Relaxed surfaces of NiPt6Zn2 (C2/m)

Miller indices refer to the conventional cell with roughly a = 8.6 Å, b = 3.9 Å, c = 8.2 Å, beta = 108.2°. A slab's termination, or an adsorbate's site, needn't be the most stable one. Unless it was free, the lattice is the bulk crystal's, which may come from another functional.

A (310) slab (8 Ni, 48 Pt and 16 Zn atoms), relaxed in r2SCAN:
72
Lattice="7.2553 0 0 -2.6922 16.0563 0 0 0 21.0148" pbc="T T F"
Pt 4.26 3.587 7.15
Pt 1.68 4.443 7.124
Zn 3.78 6.225 7.073
Pt 2.914 11.616 7.15
Pt 0.334 12.471 7.124
Zn 2.434 14.253 7.073
Zn 2.155 1.763 7.156
Pt -0.382 2.568 7.171
Pt -0.881 5.412 7.197
Ni -1.311 8.013 7.23
Zn 0.809 9.791 7.156
Pt -1.728 10.596 7.171
Pt -2.227 13.44 7.197
Ni -2.657 16.041 7.23
Pt 4.806 0.783 7.276
Pt 1.227 7.153 7.251
Pt 3.46 8.811 7.276
Pt -0.119 15.181 7.251
Zn 6.242 1.268 9.433
Pt 3.62 2.058 9.39
Pt 1.062 3.049 9.4
Pt 5.744 3.911 9.398
Pt 3.167 4.929 9.362
Zn 0.578 5.701 9.386
Pt 5.264 6.692 9.365
Ni 2.755 7.505 9.377
Zn 4.896 9.296 9.433
Pt 2.274 10.086 9.39
Pt -0.284 11.078 9.4
Pt 4.397 11.939 9.398
Pt 1.821 12.957 9.362
Zn -0.768 13.729 9.386
Pt 3.918 14.72 9.365
Ni 1.409 15.534 9.377
Pt 1.533 0.281 9.486
Pt 0.187 8.309 9.486
Pt 2.092 6.148 11.528
Pt 0.746 14.176 11.528
Zn 3.048 0.728 11.629
Pt 5.137 2.518 11.617
Pt 2.564 3.379 11.615
Pt 0.006 4.37 11.625
Zn 4.639 5.161 11.582
Ni -0.475 6.952 11.638
Pt 4.271 7.765 11.649
Zn 1.702 8.756 11.629
Pt 3.791 10.546 11.617
Pt 1.218 11.408 11.615
Pt -1.34 12.399 11.625
Zn 3.293 13.189 11.582
Ni -1.821 14.98 11.638
Pt 2.925 15.793 11.649
Pt 0.459 1.5 11.653
Pt -0.887 9.528 11.653
Pt 6.075 5.646 13.739
Pt 4.729 13.674 13.739
Pt 4.507 1.017 13.818
Pt 4.008 3.861 13.844
Ni 3.591 6.444 13.784
Pt 1.052 7.304 13.764
Pt 3.16 9.045 13.818
Pt 2.662 11.889 13.844
Ni 2.245 14.472 13.784
Pt -0.294 15.332 13.764
Zn 7.101 0.204 13.942
Pt 1.946 1.986 13.891
Pt 6.621 2.841 13.865
Zn 1.47 4.666 13.859
Zn 5.755 8.232 13.942
Pt 0.6 10.014 13.891
Pt 5.275 10.87 13.865
Zn 0.124 12.694 13.859

A (310) slab with H added as an adsorbate (1 H, 8 Ni, 48 Pt and 16 Zn atoms, net moment 0.2 μB), relaxed in r2SCAN with the first 36 atoms held:
73
Lattice="7.2553 0 0 -2.6922 16.0563 0 0 0 21.0148" pbc="T T F"
Zn 3.78 6.225 5.823
Zn 2.434 14.253 5.823
Zn 2.155 1.763 5.906
Pt -0.382 2.568 5.921
Pt 4.26 3.587 5.9
Pt 1.68 4.443 5.874
Pt -0.881 5.412 5.947
Zn 0.809 9.791 5.906
Pt -1.728 10.596 5.921
Pt 2.914 11.616 5.9
Pt 0.334 12.471 5.874
Pt -2.227 13.44 5.947
Pt 4.806 0.783 6.026
Pt 1.227 7.153 6.001
Ni -1.311 8.013 5.98
Pt 3.46 8.811 6.026
Pt -0.119 15.181 6.001
Ni -2.657 16.041 5.98
Pt 3.62 2.058 8.14
Pt 1.062 3.049 8.15
Pt 5.744 3.911 8.148
Pt 3.167 4.929 8.112
Zn 0.578 5.701 8.136
Pt 5.264 6.692 8.115
Ni 2.755 7.505 8.127
Pt 2.274 10.086 8.14
Pt -0.284 11.078 8.15
Pt 4.397 11.939 8.148
Pt 1.821 12.957 8.112
Zn -0.768 13.729 8.136
Pt 3.918 14.72 8.115
Ni 1.409 15.534 8.127
Pt 1.533 0.281 8.236
Zn 6.242 1.268 8.183
Pt 0.187 8.309 8.236
Zn 4.896 9.296 8.183
Zn 4.636 5.16 10.331
Pt 2.09 6.145 10.279
Zn 3.285 13.18 10.333
Pt 0.749 14.163 10.283
Zn 3.048 0.723 10.378
Pt 0.457 1.497 10.403
Pt 5.136 2.514 10.365
Pt 2.564 3.377 10.364
Pt 0.004 4.368 10.372
Ni -0.477 6.95 10.386
Pt 4.272 7.766 10.402
Zn 1.702 8.753 10.377
Pt -0.878 9.536 10.408
Pt 3.79 10.541 10.368
Pt 1.2 11.381 10.373
Pt -1.341 12.394 10.376
Ni -1.82 14.978 10.385
Pt 2.921 15.789 10.397
Pt 6.074 5.64 12.485
Ni 3.594 6.436 12.535
Pt 1.059 7.294 12.506
Pt 4.724 13.676 12.483
Ni 2.241 14.474 12.532
Pt -0.302 15.334 12.511
Pt 4.503 1.016 12.566
Pt 1.942 1.984 12.643
Pt 6.618 2.842 12.614
Pt 4.008 3.857 12.594
Zn 1.469 4.658 12.605
Pt 3.162 9.033 12.567
Pt 5.26 10.873 12.613
Pt 2.657 11.896 12.592
Zn 0.119 12.698 12.605
Zn 7.098 0.205 12.691
Zn 5.752 8.229 12.672
Pt 0.588 10.017 12.748
H 0.66 9.806 14.287

A (310) slab with H added as an adsorbate (1 H, 8 Ni, 48 Pt and 16 Zn atoms, net moment 0.2 μB), relaxed in r2SCAN with the first 36 atoms held:
73
Lattice="7.2553 0 0 -2.6922 16.0563 0 0 0 21.0148" pbc="T T F"
Zn 3.78 6.225 5.823
Zn 2.434 14.253 5.823
Zn 2.155 1.763 5.906
Pt -0.382 2.568 5.921
Pt 4.26 3.587 5.9
Pt 1.68 4.443 5.874
Pt -0.881 5.412 5.947
Zn 0.809 9.791 5.906
Pt -1.728 10.596 5.921
Pt 2.914 11.616 5.9
Pt 0.334 12.471 5.874
Pt -2.227 13.44 5.947
Pt 4.806 0.783 6.026
Pt 1.227 7.153 6.001
Ni -1.311 8.013 5.98
Pt 3.46 8.811 6.026
Pt -0.119 15.181 6.001
Ni -2.657 16.041 5.98
Pt 3.62 2.058 8.14
Pt 1.062 3.049 8.15
Pt 5.744 3.911 8.148
Pt 3.167 4.929 8.112
Zn 0.578 5.701 8.136
Pt 5.264 6.692 8.115
Ni 2.755 7.505 8.127
Pt 2.274 10.086 8.14
Pt -0.284 11.078 8.15
Pt 4.397 11.939 8.148
Pt 1.821 12.957 8.112
Zn -0.768 13.729 8.136
Pt 3.918 14.72 8.115
Ni 1.409 15.534 8.127
Pt 1.533 0.281 8.236
Zn 6.242 1.268 8.183
Pt 0.187 8.309 8.236
Zn 4.896 9.296 8.183
Zn 4.646 5.156 10.331
Pt 2.1 6.147 10.279
Pt 0.752 14.177 10.28
Zn 3.056 0.724 10.38
Pt 0.47 1.498 10.405
Pt 5.145 2.504 10.362
Pt 2.571 3.378 10.364
Pt 0.012 4.369 10.373
Ni -0.469 6.953 10.388
Pt 4.278 7.764 10.399
Zn 1.709 8.756 10.376
Pt -0.883 9.534 10.406
Pt 3.8 10.547 10.372
Pt 1.232 11.41 10.372
Pt -1.34 12.415 10.376
Zn 3.315 13.18 10.365
Ni -1.81 14.976 10.393
Pt 2.958 15.777 10.422
Pt 6.092 5.64 12.488
Ni 3.607 6.437 12.531
Pt 1.065 7.298 12.514
Pt -0.259 15.328 12.52
Pt 4.517 1.026 12.571
Pt 1.959 1.98 12.646
Pt 6.634 2.842 12.612
Pt 4.025 3.856 12.591
Zn 1.485 4.659 12.608
Pt 3.179 9.033 12.569
Pt 0.636 10.003 12.633
Pt 5.312 10.841 12.602
Zn 0.127 12.684 12.612
Pt 4.765 13.681 12.569
Ni 2.254 14.498 12.56
Zn 7.131 0.212 12.704
Zn 5.772 8.221 12.698
Pt 2.664 11.885 12.666
H 3.454 13.051 13.661

A (310) slab with H added as an adsorbate (1 H, 8 Ni, 48 Pt and 16 Zn atoms, net moment 0.1 μB), relaxed in r2SCAN with the first 36 atoms held:
73
Lattice="7.2553 0 0 -2.6922 16.0563 0 0 0 21.0148" pbc="T T F"
Zn 3.78 6.225 5.823
Zn 2.434 14.253 5.823
Zn 2.155 1.763 5.906
Pt -0.382 2.568 5.921
Pt 4.26 3.587 5.9
Pt 1.68 4.443 5.874
Pt -0.881 5.412 5.947
Zn 0.809 9.791 5.906
Pt -1.728 10.596 5.921
Pt 2.914 11.616 5.9
Pt 0.334 12.471 5.874
Pt -2.227 13.44 5.947
Pt 4.806 0.783 6.026
Pt 1.227 7.153 6.001
Ni -1.311 8.013 5.98
Pt 3.46 8.811 6.026
Pt -0.119 15.181 6.001
Ni -2.657 16.041 5.98
Pt 3.62 2.058 8.14
Pt 1.062 3.049 8.15
Pt 5.744 3.911 8.148
Pt 3.167 4.929 8.112
Zn 0.578 5.701 8.136
Pt 5.264 6.692 8.115
Ni 2.755 7.505 8.127
Pt 2.274 10.086 8.14
Pt -0.284 11.078 8.15
Pt 4.397 11.939 8.148
Pt 1.821 12.957 8.112
Zn -0.768 13.729 8.136
Pt 3.918 14.72 8.115
Ni 1.409 15.534 8.127
Pt 1.533 0.281 8.236
Zn 6.242 1.268 8.183
Pt 0.187 8.309 8.236
Zn 4.896 9.296 8.183
Zn 4.653 5.155 10.35
Pt 2.1 6.147 10.281
Zn 3.297 13.188 10.33
Pt 0.75 14.178 10.276
Zn 3.049 0.732 10.375
Pt 0.458 1.515 10.415
Pt 5.151 2.515 10.367
Pt 2.58 3.384 10.378
Pt 0.009 4.377 10.37
Ni -0.467 6.957 10.395
Pt 4.284 7.758 10.409
Zn 1.709 8.758 10.377
Pt -0.881 9.532 10.401
Pt 3.796 10.541 10.364
Pt 1.221 11.411 10.365
Pt -1.338 12.403 10.373
Ni -1.818 14.986 10.388
Pt 2.928 15.794 10.398
Pt 6.098 5.682 12.518
Ni 3.597 6.458 12.545
Pt 1.068 7.315 12.511
Pt 4.738 13.672 12.489
Ni 2.254 14.462 12.53
Pt -0.289 15.326 12.513
Pt 4.516 0.992 12.565
Pt 1.97 1.969 12.641
Pt 6.656 2.824 12.644
Pt 3.996 3.846 12.638
Zn 1.475 4.667 12.602
Pt 3.168 9.051 12.57
Pt 0.608 10.018 12.643
Pt 5.281 10.876 12.613
Pt 2.672 11.888 12.593
Zn 0.132 12.691 12.609
Zn 7.112 0.196 12.697
Zn 5.769 8.251 12.697
H 5.515 4.059 13.512

A (310) slab with O added as an adsorbate (8 Ni, 1 O, 48 Pt and 16 Zn atoms, net moment 0.4 μB), relaxed in r2SCAN with the first 36 atoms held:
73
Lattice="7.2553 0 0 -2.6922 16.0563 0 0 0 21.0148" pbc="T T F"
Zn 3.78 6.225 5.823
Zn 2.434 14.253 5.823
Zn 2.155 1.763 5.906
Pt -0.382 2.568 5.921
Pt 4.26 3.587 5.9
Pt 1.68 4.443 5.874
Pt -0.881 5.412 5.947
Zn 0.809 9.791 5.906
Pt -1.728 10.596 5.921
Pt 2.914 11.616 5.9
Pt 0.334 12.471 5.874
Pt -2.227 13.44 5.947
Pt 4.806 0.783 6.026
Pt 1.227 7.153 6.001
Ni -1.311 8.013 5.98
Pt 3.46 8.811 6.026
Pt -0.119 15.181 6.001
Ni -2.657 16.041 5.98
Pt 3.62 2.058 8.14
Pt 1.062 3.049 8.15
Pt 5.744 3.911 8.148
Pt 3.167 4.929 8.112
Zn 0.578 5.701 8.136
Pt 5.264 6.692 8.115
Ni 2.755 7.505 8.127
Pt 2.274 10.086 8.14
Pt -0.284 11.078 8.15
Pt 4.397 11.939 8.148
Pt 1.821 12.957 8.112
Zn -0.768 13.729 8.136
Pt 3.918 14.72 8.115
Ni 1.409 15.534 8.127
Pt 1.533 0.281 8.236
Zn 6.242 1.268 8.183
Pt 0.187 8.309 8.236
Zn 4.896 9.296 8.183
Zn 4.618 5.167 10.332
Pt 2.082 6.146 10.285
Zn 3.292 13.184 10.332
Pt 0.745 14.173 10.271
Zn 3.044 0.723 10.375
Pt 0.446 1.496 10.39
Pt 5.118 2.534 10.386
Pt 2.559 3.391 10.381
Pt 0.001 4.357 10.399
Ni -0.49 6.954 10.36
Pt 4.257 7.763 10.408
Zn 1.7 8.762 10.358
Pt -0.892 9.539 10.4
Pt 3.788 10.542 10.364
Pt 1.219 11.41 10.364
Pt -1.339 12.398 10.372
Ni -1.821 14.975 10.392
Pt 2.919 15.788 10.39
Pt 6.056 5.685 12.465
Pt 0.961 7.386 12.454
Pt 4.73 13.652 12.491
Ni 2.254 14.448 12.529
Pt -0.272 15.277 12.526
Pt 4.523 0.963 12.571
Pt 1.955 1.896 12.605
Pt 6.651 2.758 12.619
Pt 4.098 3.733 12.621
Ni 3.525 6.475 12.56
Pt 3.124 9.057 12.561
Pt 5.255 10.88 12.617
Pt 2.664 11.879 12.603
Zn 0.124 12.684 12.628
Zn 7.116 0.159 12.699
Zn 1.264 4.658 12.738
Zn 5.705 8.262 12.688
Pt 0.579 10.061 12.653
O 2.964 5.058 13.617
